Relaxed structures from a DFT study of interstitial H near the interface of Si4O5N2 on Si(001)

They can include metastable forms and reference structures, such as a clean host or a free molecule. Learned potentials proposed many of the starting structures, and made any amorphous part.

A periodic cell (H7N22O54Si154, charge +1), relaxed in r2SCAN:
237
Lattice="11.5491 0 0 0 11.5491 0 -0.5436 -0.5228 28.8671" pbc="T T T"
O 10.925 7.286 0.156
O 3.309 11.325 0.321
O 0.402 11.354 0.286
O 5.224 6.106 0.523
Si 10.308 11.418 0.491
Si 9.306 3.825 0.564
Si 4.95 11.263 0.625
Si 2.181 3.555 0.653
Si 4.487 7.633 0.685
Si 5.185 3.276 0.818
Si 9.498 7.452 1.023
Si 2.199 7.588 1.013
Si 1.847 11.359 1.111
Si 9.568 1.782 1.809
O 5.496 8.077 1.872
Si 1.775 5.516 2.016
Si 9.563 9.589 1.961
Si 5.488 1.465 2.145
Si 5.519 5.209 2.069
Si 1.837 1.829 2.233
Si 9.399 5.504 2.218
Si 5.533 9.686 2.311
Si 1.815 9.44 2.384
Si 7.593 1.721 3.263
Si 11.354 1.86 3.414
Si 7.429 5.609 3.434
Si 11.405 5.56 3.444
Si 7.626 9.653 3.389
Si 3.651 5.585 3.471
Si 11.339 9.462 3.523
Si 3.694 1.731 3.633
Si 3.684 9.587 3.751
Si 7.504 3.642 4.741
Si 7.504 7.62 4.713
Si 7.584 -0.065 4.821
Si 11.358 7.505 4.819
Si 11.363 11.455 4.79
Si 3.713 3.703 4.897
Si 11.383 3.7 4.865
Si 3.707 7.526 4.869
Si 3.637 -0.085 5.064
Si 9.412 7.536 6.145
Si 9.477 -0.102 6.197
Si 1.757 3.696 6.23
Si 5.647 3.68 6.215
Si 9.422 3.704 6.171
Si 1.741 7.535 6.186
Si 5.643 7.559 6.187
Si 5.659 11.43 6.224
Si 1.664 -0.105 6.263
Si 9.421 5.633 7.547
Si 1.713 9.478 7.536
Si 9.445 9.483 7.515
Si 1.731 1.794 7.613
Si 5.627 1.773 7.594
Si 9.455 1.796 7.576
Si 1.749 5.634 7.581
Si 5.652 5.631 7.556
Si 5.619 9.486 7.554
Si 3.683 1.759 8.924
Si 7.536 1.766 8.946
Si 3.701 5.637 8.919
Si 11.358 5.636 8.929
Si 3.651 9.499 8.874
Si 7.539 9.493 8.913
Si 11.361 9.488 8.905
Si 11.369 1.79 8.959
Si 7.535 5.635 8.954
Si -0.17 -0.155 10.31
Si 3.661 -0.164 10.286
Si 7.524 -0.154 10.322
Si -0.174 3.702 10.299
Si 3.687 3.682 10.265
Si 7.522 3.687 10.281
Si -0.172 7.591 10.276
Si 3.662 7.6 10.257
Si 7.532 7.587 10.284
Si 9.437 3.649 11.621
Si 1.772 3.663 11.639
Si 5.598 3.69 11.634
Si 9.464 7.611 11.632
Si 5.584 7.664 11.614
Si 1.765 -0.166 11.689
Si 5.566 -0.156 11.665
Si 9.458 -0.15 11.682
Si 1.749 7.563 11.658
Si 9.48 5.619 12.846
Si 5.537 5.7 12.853
Si 5.563 1.762 13.02
Si 1.755 5.591 12.966
Si 1.747 1.759 13.063
Si 9.444 1.764 13.058
Si 1.804 9.466 13.082
Si 5.615 9.528 13.114
Si 9.449 9.5 13.076
Si 7.515 5.778 14.048
Si -0.215 5.44 14.252
Si 3.693 5.676 14.313
Si -0.184 1.711 14.444
Si 7.48 1.727 14.384
Si 3.674 1.815 14.441
Si -0.152 9.422 14.4
Si 3.712 9.463 14.531
Si 7.556 9.629 14.517
Si 7.326 3.86 15.29
Si -0.129 7.366 15.529
Si 7.525 7.553 15.595
Si -0.186 -0.236 15.813
Si 3.735 -0.098 15.822
Si -0.266 3.614 15.84
Si 3.61 3.81 15.752
Si 3.73 7.477 15.877
Si 7.619 -0.012 16.061
Si 9.063 3.857 16.753
Si 5.621 4.445 16.806
Si 9.482 7.085 16.777
Si 1.68 6.88 16.931
Si 1.745 0.176 17.029
H 1.728 1.675 17.043
Si 5.774 6.799 16.951
Si 1.7 4.373 17.069
Si 5.578 -0.043 17.319
N 9.279 5.428 17.413
Si 9.677 -0.043 17.48
O 8.302 2.759 17.788
O 1.36 7.842 18.233
O 5.359 10.109 18.218
N 5.649 1.341 18.441
O 6.039 3.953 18.354
N 9.766 7.631 18.419
O 10.24 1.113 18.535
O 6.27 6.974 18.513
O 9.463 10.233 18.467
Si 6.899 2.598 18.615
O 1.979 3.711 18.556
Si 9.693 6.003 18.947
Si 1.84 -0.056 19.364
Si 9.379 8.934 19.425
O 11.123 5.434 19.459
N 3.555 -0.107 19.625
O 3.407 8.662 19.567
Si 4.42 9.934 19.558
Si 1.798 8.371 19.689
Si 4.536 1.316 19.801
Si 7.127 7.057 19.887
Si 10.864 1.32 20.038
N 1.041 1.485 19.956
Si 1.918 3.035 20.033
N 7.792 8.658 20.022
O 7.399 2.315 20.122
N 8.475 5.917 20.126
N 1.177 9.987 20.056
N 3.479 2.522 20.579
O 1.345 7.098 20.683
O 7.552 -0.31 20.819
Si 0.439 5.695 20.813
O 10.361 9.023 20.77
O 5.401 9.696 20.822
O 10.6 -0.005 20.921
O 10.139 2.502 20.891
H 6.141 6.828 20.945
O 1.319 4.291 20.979
Si 7.005 9.737 21.072
Si 7.042 1.178 21.244
Si -0.111 10.19 21.18
N 5.361 1.152 21.358
Si 9.005 5.632 21.726
N 10.739 5.859 22.027
H 2.887 0.526 22.101
Si 3.871 1.611 22.079
O 8.617 4.149 22.238
Si 9.248 2.664 22.258
O 7.994 1.643 22.466
O 8.096 6.671 22.582
O 7.301 9.258 22.611
O 0.535 10.358 22.673
Si 7.223 7.804 23.315
O 5.637 7.4 23.383
O 10.18 2.441 23.554
O 3.939 2.047 23.657
H 1.279 4.758 23.713
Si 10.956 6.159 23.707
O 10.784 7.745 24.056
Si 1.007 10.88 24.156
H 7.069 4.399 24.349
N 0.859 5.465 24.303
O 3.219 8.07 24.347
O 2.517 -0.085 24.378
O 9.658 5.531 24.481
O 0.057 0.543 24.629
Si 4.703 7.511 24.695
Si 3.578 1.029 24.912
Si 10.49 1.662 24.927
N 7.825 7.744 24.927
N 0.873 9.474 25.125
N 7.12 4.951 25.197
Si 8.394 6.095 25.315
Si 10.898 8.75 25.328
O 4.918 0.268 25.42
O 4.616 6.037 25.425
O 9.782 9.91 25.425
Si 2.184 8.492 25.547
O 9.209 0.923 25.597
N 5.367 8.623 25.826
O 11.013 2.777 25.965
Si 1.34 5.543 25.955
Si 7.05 8.831 26.031
N 7.274 10.545 26.027
O 3.032 1.931 26.147
Si 5.735 5.113 26.163
O 1.808 7.067 26.231
Si 8.903 11.017 26.234
O 2.475 4.463 26.383
Si 5.934 -0.087 26.647
O 10.866 7.902 26.704
O 2.944 9.374 26.662
N 5.09 3.663 26.807
Si 3.385 3.275 27.008
N -0.003 5.246 27.002
N 8.853 6.152 26.952
Si 4.442 9.119 27.169
O 6.504 1.289 27.296
Si -0.402 3.603 27.334
Si 10.457 6.502 27.417
O 6.276 5.935 27.541
O 7.402 8.353 27.556
O 9.224 11.004 27.829
Si 6.079 2.725 27.93
N 5.096 10.545 27.881
Si 7.65 6.796 27.977
O 0.714 2.826 28.198
O 4.371 7.9 28.229
O 9.868 3.579 28.291
O 7.411 3.442 28.504
H 1.213 7.326 28.502
H 5.408 5.632 28.635
N 3.183 3.02 28.734

A periodic cell (H7N22O54Si154, charge +1), relaxed in r2SCAN:
237
Lattice="11.5491 0 0 0 11.5491 0 -0.5436 -0.5228 28.8671" pbc="T T T"
O 10.905 7.288 0.145
O 0.398 11.348 0.289
O 3.311 11.308 0.323
Si 10.302 11.41 0.482
Si 9.282 3.828 0.553
O 5.132 5.961 0.626
Si 4.529 7.491 0.588
Si 4.949 11.191 0.617
Si 5.128 3.044 0.679
Si 2.154 3.566 0.681
Si 9.465 7.455 0.987
Si 2.238 7.589 0.966
Si 1.845 11.343 1.11
Si 9.564 1.783 1.795
H 5.629 4.044 1.86
O 5.471 7.969 1.86
Si 1.791 5.545 2.022
Si 9.556 9.578 1.951
Si 5.467 1.381 2.176
Si 1.824 1.816 2.233
Si 9.416 5.52 2.201
Si 5.512 5.597 2.205
Si 5.521 9.59 2.294
Si 1.816 9.413 2.364
Si 7.59 1.729 3.253
Si 11.341 1.855 3.412
Si 11.412 5.567 3.439
Si 7.617 9.64 3.376
Si 7.495 5.652 3.483
Si 11.338 9.453 3.508
Si 3.669 1.73 3.644
Si 3.603 5.607 3.559
Si 3.675 9.566 3.74
Si 7.492 3.652 4.741
Si 7.568 -0.069 4.804
Si 11.356 7.508 4.822
Si 7.527 7.647 4.756
Si 11.358 11.445 4.78
Si 3.701 3.697 4.923
Si 11.377 3.702 4.858
Si 3.681 7.545 4.924
Si 3.633 11.448 5.058
Si 9.467 -0.106 6.184
Si 1.74 3.688 6.241
Si 5.643 3.683 6.225
Si 9.416 3.705 6.167
Si 1.717 7.547 6.219
Si 9.429 7.549 6.174
Si 5.643 7.564 6.204
Si 5.653 11.429 6.221
Si 1.657 -0.111 6.258
Si 9.447 9.497 7.53
Si 1.722 1.785 7.615
Si 5.623 1.77 7.595
Si 9.449 1.793 7.568
Si 1.74 5.63 7.59
Si 5.647 5.633 7.566
Si 9.418 5.631 7.553
Si 1.7 9.489 7.556
Si 5.616 9.492 7.565
Si 3.677 1.758 8.924
Si 7.534 1.764 8.946
Si 3.694 5.637 8.925
Si 11.351 5.633 8.939
Si 3.646 9.504 8.881
Si 7.537 9.498 8.922
Si 11.354 9.5 8.926
Si 11.36 1.784 8.96
Si 7.533 5.634 8.96
Si 3.658 -0.16 10.291
Si 7.522 -0.151 10.329
Si -0.176 -0.148 10.326
Si -0.179 3.697 10.302
Si 3.683 3.68 10.267
Si 7.519 3.684 10.282
Si -0.178 7.592 10.281
Si 3.658 7.602 10.261
Si 7.529 7.588 10.289
Si 9.433 3.647 11.625
Si 1.769 3.661 11.641
Si 5.595 3.688 11.635
Si 9.46 7.611 11.638
Si 5.58 7.665 11.616
Si 1.764 -0.163 11.696
Si 5.563 -0.154 11.669
Si 9.453 -0.147 11.692
Si 1.745 7.564 11.661
Si 9.477 5.617 12.848
Si 5.534 5.699 12.852
Si 5.561 1.763 13.024
Si 1.752 5.59 12.967
Si 1.746 1.761 13.068
Si 9.44 1.766 13.066
Si 1.802 9.468 13.085
Si 5.613 9.529 13.117
Si 9.446 9.5 13.081
Si 7.512 5.777 14.048
Si -0.217 5.438 14.253
Si 3.69 5.675 14.313
Si -0.185 1.711 14.448
Si 7.476 1.727 14.389
Si 3.673 1.816 14.445
Si -0.154 9.424 14.403
Si 3.71 9.464 14.533
Si 7.553 9.63 14.521
Si 7.322 3.861 15.291
Si -0.128 7.365 15.528
Si 7.524 7.553 15.594
Si -0.186 -0.235 15.815
Si 3.735 -0.098 15.823
Si -0.267 3.614 15.842
Si 3.609 3.811 15.753
Si 3.728 7.476 15.876
Si 7.619 -0.012 16.065
Si 9.062 3.857 16.752
Si 5.619 4.447 16.808
Si 9.483 7.085 16.774
Si 5.773 6.8 16.949
Si 1.679 6.879 16.93
Si 1.746 0.176 17.03
H 1.729 1.675 17.042
Si 1.699 4.372 17.071
Si 5.579 -0.042 17.32
N 9.282 5.429 17.407
Si 9.678 -0.041 17.482
O 8.301 2.76 17.787
O 1.362 7.843 18.23
O 5.359 10.108 18.215
N 5.65 1.342 18.441
O 6.038 3.954 18.354
N 9.77 7.631 18.414
O 10.24 1.113 18.539
O 6.271 6.976 18.509
O 9.467 10.232 18.465
Si 6.899 2.599 18.616
O 1.981 3.708 18.555
Si 9.697 6.003 18.943
Si 1.842 -0.058 19.365
Si 9.381 8.931 19.422
O 11.127 5.433 19.453
N 3.557 -0.108 19.625
O 3.41 8.661 19.565
Si 4.422 9.933 19.557
Si 1.801 8.369 19.688
Si 4.538 1.315 19.802
Si 7.129 7.056 19.883
Si 10.866 1.317 20.042
N 1.043 1.482 19.957
Si 1.92 3.034 20.034
N 7.793 8.657 20.015
O 7.4 2.319 20.122
N 8.476 5.915 20.117
N 1.18 9.986 20.053
N 3.481 2.521 20.58
O 1.348 7.096 20.679
O 7.554 -0.307 20.808
Si 0.44 5.694 20.81
O 10.364 9.019 20.766
O 5.406 9.697 20.819
O 10.604 -0.009 20.924
O 10.143 2.499 20.895
H 6.14 6.826 20.937
O 1.32 4.29 20.977
Si 7.011 9.739 21.067
Si 7.045 1.179 21.243
Si -0.108 10.185 21.179
N 5.364 1.153 21.359
Si 9.005 5.633 21.719
N 10.739 5.859 22.02
H 2.892 0.524 22.101
Si 3.874 1.611 22.079
O 8.614 4.149 22.227
Si 9.249 2.667 22.26
O 7.999 1.64 22.465
O 8.095 6.678 22.561
O 7.313 9.265 22.604
O 0.543 10.345 22.67
Si 7.226 7.808 23.303
O 5.637 7.417 23.358
O 10.178 2.455 23.559
O 3.94 2.047 23.658
H 1.256 4.728 23.72
Si 10.951 6.155 23.703
O 10.797 7.741 24.057
Si 1.01 10.875 24.152
H 7.053 4.393 24.316
N 0.851 5.452 24.3
O 3.217 8.089 24.336
O 2.517 -0.085 24.378
O 9.648 5.528 24.464
O 0.056 0.542 24.605
Si 4.7 7.513 24.67
Si 3.576 1.03 24.911
Si 10.499 1.664 24.923
N 7.832 7.74 24.91
N 0.877 9.478 25.133
N 7.102 4.943 25.162
Si 8.378 6.081 25.304
Si 10.902 8.75 25.326
O 4.91 0.266 25.426
O 4.589 6.032 25.371
O 9.788 9.914 25.413
Si 2.188 8.49 25.546
O 9.22 0.928 25.599
N 5.379 8.621 25.802
O 11.051 2.764 25.964
Si 1.323 5.542 25.952
Si 7.063 8.826 26.016
N 7.279 10.547 26.007
O 3.027 1.936 26.145
Si 5.726 5.152 26.151
O 1.798 7.063 26.216
Si 8.908 11.017 26.223
O 2.457 4.469 26.401
Si 5.944 -0.093 26.634
O 10.865 7.909 26.705
O 2.957 9.345 26.676
N 5.083 3.675 26.778
N 8.85 6.149 26.936
Si 3.388 3.289 26.988
N -0.021 5.246 26.999
Si 4.465 9.091 27.156
O 6.533 1.295 27.254
Si -0.431 3.608 27.329
O 6.277 6.017 27.424
Si 10.44 6.508 27.406
O 7.438 8.377 27.542
O 9.225 11.003 27.821
Si 6.077 2.734 27.863
Si 7.611 6.793 27.936
N 5.109 10.53 27.877
O 9.787 3.55 28.217
O 4.429 7.874 28.218
O 0.657 2.856 28.252
H 1.158 7.32 28.49
O 7.335 3.453 28.576
N 3.155 2.986 28.729

A periodic cell (H7N22O54Si154, net moment 1 μB), relaxed in r2SCAN:
237
Lattice="11.5491 0 0 0 11.5491 0 -0.5436 -0.5228 28.8671" pbc="T T T"
O 10.915 7.263 0.146
O 0.404 11.319 0.302
O 3.308 11.295 0.328
Si 10.309 11.402 0.496
Si 9.295 3.833 0.556
O 5.225 6.035 0.61
Si 4.637 7.543 0.646
Si 4.953 11.251 0.62
Si 2.177 3.557 0.668
Si 2.338 7.405 0.747
Si 5.178 3.288 0.821
Si 9.473 7.434 0.99
Si 1.852 11.307 1.125
Si 9.565 1.778 1.802
O 5.594 8.084 1.848
Si 5.486 5.228 2.048
Si 9.563 9.564 1.955
Si 5.481 1.459 2.126
Si 1.762 5.515 2.054
Si 1.84 1.798 2.227
Si 9.378 5.506 2.221
Si 5.556 9.674 2.289
Si 1.833 9.391 2.403
Si 7.584 1.714 3.255
Si 11.355 1.846 3.405
Si 7.399 5.591 3.428
Si 11.383 5.559 3.45
Si 7.633 9.648 3.394
Si 3.648 5.564 3.496
Si 11.345 9.434 3.514
Si 3.696 1.714 3.626
Si 3.706 9.546 3.737
Si 7.502 3.635 4.738
Si 7.502 7.602 4.707
Si 7.589 -0.069 4.818
Si 11.347 7.493 4.83
Si 11.364 11.438 4.78
Si 3.698 3.681 4.907
Si 11.377 3.687 4.861
Si 3.703 7.501 4.879
Si 3.641 11.438 5.046
Si 9.401 7.527 6.149
Si 9.479 -0.113 6.195
Si 1.747 3.675 6.233
Si 5.643 3.662 6.212
Si 9.415 3.686 6.168
Si 1.736 7.525 6.189
Si 5.644 7.544 6.188
Si 1.667 11.423 6.25
Si 5.66 11.414 6.217
Si 9.418 5.618 7.544
Si 1.707 9.466 7.536
Si 9.44 9.474 7.516
Si 1.725 1.772 7.609
Si 5.624 1.757 7.59
Si 9.456 1.783 7.577
Si 1.745 5.619 7.578
Si 5.65 5.614 7.553
Si 5.617 9.473 7.552
Si 3.679 1.744 8.92
Si 7.534 1.751 8.944
Si 3.698 5.624 8.915
Si 11.354 5.623 8.927
Si 3.648 9.489 8.871
Si 7.535 9.484 8.914
Si 11.356 9.479 8.905
Si 11.367 1.772 8.96
Si 7.532 5.62 8.952
Si -0.175 -0.168 10.314
Si 3.658 -0.175 10.284
Si 7.521 -0.166 10.323
Si -0.174 3.688 10.296
Si 3.684 3.669 10.26
Si 7.52 3.672 10.278
Si -0.175 7.58 10.273
Si 3.659 7.589 10.253
Si 7.53 7.575 10.281
Si 9.436 3.637 11.618
Si 1.771 3.652 11.637
Si 5.595 3.678 11.631
Si 9.461 7.6 11.63
Si 5.581 7.654 11.61
Si 1.763 -0.177 11.688
Si 5.562 -0.166 11.664
Si 9.455 -0.16 11.683
Si 1.747 7.554 11.655
Si 9.478 5.607 12.842
Si 5.535 5.689 12.849
Si 5.56 1.752 13.02
Si 1.754 5.581 12.963
Si 1.744 1.75 13.061
Si 9.441 1.754 13.058
Si 1.802 9.457 13.081
Si 5.613 9.518 13.112
Si 9.447 9.489 13.076
Si 7.514 5.769 14.043
Si -0.216 5.431 14.25
Si 3.691 5.668 14.31
Si -0.186 1.703 14.443
Si 7.477 1.719 14.384
Si 3.671 1.807 14.44
Si -0.154 9.415 14.4
Si 3.71 9.455 14.53
Si 7.553 9.621 14.516
Si 7.324 3.853 15.288
Si -0.129 7.357 15.527
Si 7.525 7.544 15.591
Si 3.607 3.803 15.75
Si -0.187 -0.243 15.812
Si 3.732 -0.105 15.821
Si -0.268 3.607 15.839
Si 3.729 7.468 15.874
Si 7.617 -0.019 16.062
Si 9.062 3.852 16.751
Si 5.619 4.44 16.802
Si 9.483 7.079 16.775
Si 5.775 6.794 16.947
Si 1.679 6.874 16.93
Si 1.744 0.169 17.029
H 1.726 1.667 17.042
Si 1.698 4.366 17.069
Si 5.576 -0.046 17.318
N 9.28 5.423 17.41
Si 9.678 -0.046 17.48
O 8.298 2.755 17.786
O 1.363 7.841 18.228
O 5.356 10.104 18.214
N 5.646 1.338 18.44
O 6.036 3.949 18.35
N 9.768 7.627 18.415
O 10.238 1.11 18.537
O 6.274 6.972 18.505
O 9.469 10.227 18.464
Si 6.896 2.595 18.614
O 1.979 3.702 18.554
Si 9.693 5.998 18.946
Si 1.839 -0.061 19.365
Si 9.381 8.928 19.424
O 11.125 5.431 19.454
N 3.555 -0.111 19.623
O 3.408 8.659 19.565
Si 4.421 9.931 19.557
Si 1.799 8.367 19.688
Si 4.535 1.313 19.804
Si 7.127 7.054 19.885
Si 10.862 1.314 20.041
N 1.04 1.479 19.956
Si 1.917 3.031 20.034
N 7.792 8.657 20.014
O 7.396 2.317 20.119
N 8.473 5.913 20.119
N 1.177 9.982 20.054
N 3.478 2.518 20.579
O 1.347 7.093 20.677
O 7.551 -0.306 20.803
Si 0.434 5.693 20.814
O 10.364 9.017 20.766
O 5.406 9.696 20.817
O 10.6 -0.013 20.919
O 10.14 2.496 20.893
H 6.132 6.826 20.932
O 1.314 4.286 20.975
Si 7.011 9.739 21.069
Si 7.042 1.178 21.242
Si -0.108 10.184 21.185
N 5.362 1.151 21.357
Si 9 5.639 21.726
N 10.734 5.866 22.02
H 2.893 0.52 22.097
Si 3.872 1.609 22.085
O 8.611 4.149 22.222
Si 9.247 2.668 22.262
O 7.997 1.641 22.462
O 8.085 6.691 22.551
O 7.316 9.271 22.603
O 0.544 10.356 22.671
Si 7.223 7.817 23.314
O 5.634 7.432 23.361
O 10.176 2.454 23.558
O 3.936 2.05 23.656
H 1.211 4.697 23.729
Si 10.949 6.164 23.707
O 10.797 7.749 24.06
Si 1.011 10.883 24.16
H 7.057 4.383 24.322
N 0.85 5.461 24.286
O 3.223 8.103 24.333
O 2.519 -0.076 24.376
O 9.634 5.537 24.447
O 0.056 0.552 24.607
Si 4.703 7.523 24.682
Si 3.583 1.034 24.922
Si 10.493 1.668 24.931
N 7.83 7.751 24.915
N 0.876 9.484 25.132
N 7.094 4.954 25.155
Si 8.371 6.085 25.307
Si 10.902 8.755 25.335
O 4.926 0.271 25.408
O 4.589 6.04 25.371
O 9.788 9.919 25.42
Si 2.192 8.496 25.544
O 9.215 0.928 25.597
N 5.379 8.635 25.809
Si 1.337 5.539 25.943
O 11.026 2.774 25.968
Si 7.061 8.839 26.029
N 7.278 10.561 26.023
O 3.039 1.926 26.158
Si 5.72 5.15 26.157
O 1.793 7.068 26.196
Si 8.906 11.021 26.237
O 2.455 4.434 26.333
Si 5.937 -0.069 26.648
O 10.865 7.912 26.71
O 2.956 9.356 26.67
N 5.081 3.682 26.792
N 8.858 6.15 26.932
Si 3.387 3.288 27.01
N -0.013 5.247 26.98
Si 4.463 9.112 27.167
O 6.49 1.314 27.293
Si -0.404 3.611 27.337
O 6.289 6.039 27.402
Si 10.449 6.502 27.405
O 7.456 8.384 27.545
O 9.24 11.01 27.829
Si 6.064 2.762 27.926
Si 7.621 6.796 27.938
N 5.098 10.556 27.873
O 0.703 2.84 28.215
O 4.443 7.906 28.224
O 9.86 3.581 28.284
O 7.409 3.456 28.496
H 2.173 5.849 28.527
N 3.17 3.014 28.734
H 1.08 7.773 28.668

A periodic cell (H7N22O54Si154, net moment 1 μB), relaxed in r2SCAN:
237
Lattice="11.5491 0 0 0 11.5491 0 -0.5436 -0.5228 28.8671" pbc="T T T"
O 10.928 7.249 0.169
O 3.297 11.331 0.334
O 0.397 11.361 0.307
Si 2.23 3.294 0.383
Si 10.301 11.421 0.498
Si 9.35 3.822 0.584
O 5.033 6.011 0.595
Si 4.942 11.242 0.625
Si 4.535 7.549 0.664
Si 5.245 3.27 0.792
H 1.844 4.691 0.944
Si 9.484 7.435 1.005
Si 2.248 7.71 1.054
Si 1.84 11.383 1.139
Si 9.55 1.782 1.827
O 5.551 8.061 1.831
Si 5.4 5.227 2.033
Si 9.55 9.579 1.953
Si 5.502 1.458 2.124
Si 1.831 1.864 2.217
Si 9.334 5.518 2.239
Si 5.53 9.654 2.287
Si 1.697 5.893 2.364
Si 1.804 9.502 2.43
Si 7.579 1.73 3.279
Si 11.347 1.904 3.406
Si 7.336 5.622 3.411
Si 7.611 9.658 3.389
Si 11.312 9.493 3.537
Si 3.701 1.757 3.606
Si 3.645 5.597 3.579
Si 11.28 5.646 3.555
Si 3.697 9.583 3.756
Si 7.475 3.67 4.738
Si 7.475 7.626 4.716
Si 7.575 -0.059 4.824
Si 11.351 -0.056 4.791
Si 3.685 3.693 4.935
Si 11.356 3.728 4.887
Si 3.7 7.546 4.918
Si 11.291 7.574 4.895
Si 3.637 -0.067 5.044
Si 5.649 -0.094 6.227
Si 9.464 -0.072 6.205
Si 5.632 3.692 6.23
Si 9.388 3.726 6.179
Si 1.717 7.56 6.204
Si 5.639 7.597 6.221
Si 9.351 7.591 6.195
Si 1.663 -0.089 6.253
Si 1.73 3.701 6.253
Si 1.697 9.503 7.546
Si 9.41 9.53 7.549
Si 1.71 1.799 7.624
Si 5.617 1.79 7.607
Si 9.431 1.821 7.588
Si 1.731 5.651 7.59
Si 5.638 5.651 7.564
Si 9.399 5.658 7.557
Si 5.611 9.522 7.577
Si 3.668 1.773 8.931
Si 3.686 5.653 8.924
Si 11.34 5.651 8.934
Si 3.636 9.523 8.882
Si 7.516 9.539 8.948
Si 11.343 9.512 8.914
Si 7.52 1.783 8.966
Si 11.349 1.8 8.968
Si 7.518 5.652 8.965
Si -0.187 -0.139 10.324
Si 3.649 -0.145 10.296
Si -0.186 3.717 10.303
Si 3.675 3.698 10.269
Si 7.509 3.707 10.294
Si -0.184 7.608 10.276
Si 3.65 7.618 10.258
Si 7.518 7.609 10.289
Si 7.507 -0.124 10.356
Si 1.762 3.676 11.643
Si 5.584 3.706 11.644
Si 9.428 3.664 11.629
Si 9.453 7.625 11.632
Si 5.571 7.681 11.616
Si 1.753 -0.152 11.696
Si 5.547 -0.135 11.684
Si 9.448 -0.133 11.699
Si 1.738 7.576 11.657
Si 9.473 5.635 12.849
Si 5.526 5.718 12.857
Si 5.549 1.78 13.034
Si 1.749 5.606 12.968
Si 1.739 1.773 13.067
Si 9.438 1.781 13.067
Si 1.797 9.476 13.081
Si 5.605 9.539 13.12
Si 9.441 9.508 13.079
Si 7.507 5.793 14.049
Si -0.22 5.453 14.253
Si 3.685 5.69 14.319
Si -0.189 1.721 14.448
Si 7.473 1.739 14.388
Si -0.158 9.427 14.397
Si 3.663 1.826 14.451
Si 3.703 9.467 14.533
Si 7.55 9.632 14.517
Si 7.323 3.874 15.289
Si -0.13 7.376 15.533
Si 7.523 7.561 15.604
Si -0.189 -0.234 15.806
Si 3.726 -0.096 15.821
Si -0.266 3.625 15.837
Si 3.604 3.822 15.756
Si 3.727 7.486 15.888
Si 7.619 -0.011 16.052
Si 9.067 3.868 16.744
Si 5.619 4.453 16.806
Si 9.484 7.092 16.782
Si 1.675 6.894 16.939
Si 1.738 0.169 17.031
Si 5.775 6.805 16.96
H 1.72 1.667 17.054
Si 1.696 4.386 17.069
Si 5.581 -0.051 17.301
N 9.289 5.434 17.414
Si 9.675 -0.05 17.469
O 8.307 2.761 17.768
O 1.355 7.856 18.242
O 5.374 10.104 18.21
O 6.045 3.952 18.35
N 5.651 1.343 18.406
N 9.779 7.633 18.423
O 10.25 1.111 18.512
O 1.977 3.712 18.548
O 6.282 6.962 18.52
O 9.461 10.231 18.463
Si 6.905 2.594 18.593
Si 9.712 6.003 18.95
Si 1.844 -0.064 19.366
Si 9.384 8.933 19.428
O 11.147 5.439 19.456
Si 4.433 9.93 19.55
N 3.563 -0.113 19.599
O 3.415 8.662 19.56
Si 1.807 8.373 19.7
Si 4.544 1.312 19.765
N 1.048 1.483 19.947
Si 7.144 7.04 19.895
Si 10.87 1.321 20.014
Si 1.928 3.031 20.023
N 7.8 8.645 20.022
O 7.412 2.296 20.091
N 8.498 5.907 20.129
N 1.191 9.988 20.084
N 3.492 2.515 20.551
O 1.367 7.093 20.686
O 7.567 -0.327 20.806
O 10.135 2.509 20.846
Si 0.458 5.691 20.816
O 10.365 9.03 20.771
O 5.412 9.69 20.816
O 10.6 0 20.898
H 6.156 6.805 20.948
O 1.338 4.285 20.974
Si 7.017 9.723 21.076
Si 7.051 1.163 21.216
Si -0.113 10.201 21.193
N 5.372 1.133 21.312
Si 9.032 5.628 21.734
Si 3.888 1.587 22.041
N 10.767 5.853 22.03
H 2.891 0.514 22.061
Si 9.259 2.649 22.227
O 8.645 4.14 22.236
O 7.994 1.643 22.437
O 8.119 6.676 22.567
O 7.324 9.252 22.611
O 0.494 10.391 22.697
Si 7.247 7.796 23.326
O 5.659 7.408 23.372
O 10.217 2.356 23.484
O 3.996 2.002 23.611
H 1.303 4.73 23.73
Si 10.988 6.142 23.718
O 10.819 7.728 24.064
Si 1.006 10.882 24.184
O 2.532 -0.105 24.335
H 7.101 4.372 24.318
N 0.887 5.443 24.316
O 3.241 8.062 24.339
O 9.681 5.514 24.463
O 0.091 0.559 24.711
Si 4.723 7.488 24.69
Si 3.615 0.992 24.867
Si 10.457 1.641 24.908
N 7.856 7.725 24.929
N 0.889 9.46 25.131
N 7.141 4.938 25.155
Si 8.417 6.062 25.318
O 4.934 0.222 25.405
O 4.629 6.001 25.369
Si 10.922 8.719 25.35
O 9.177 0.867 25.527
Si 2.21 8.479 25.545
O 9.803 9.874 25.459
N 5.39 8.589 25.831
O 10.797 2.842 25.921
O 3.059 1.935 26.048
Si 1.388 5.52 25.97
Si 7.072 8.798 26.044
N 7.279 10.515 26.035
Si 5.77 5.126 26.154
O 1.839 7.052 26.231
Si 8.903 10.988 26.236
O 2.537 4.449 26.371
O 2.97 9.371 26.647
Si 5.939 -0.113 26.653
O 10.908 7.852 26.712
N 5.16 3.638 26.756
Si 3.472 3.243 26.932
N 8.897 6.106 26.949
N 0.056 5.198 27.029
Si 4.458 9.08 27.174
O 6.5 1.264 27.298
Si -0.374 3.549 27.311
O 6.315 5.993 27.43
Si 10.491 6.453 27.435
O 7.475 8.343 27.557
O 9.238 11.04 27.828
O 0.795 2.586 27.899
Si 6.155 2.742 27.906
N 5.1 10.518 27.885
Si 7.652 6.758 27.951
O 4.361 7.862 28.213
O 7.56 3.401 28.381
O 10.077 3.552 28.481
N 3.271 2.837 28.621
H 1.163 7.327 28.561
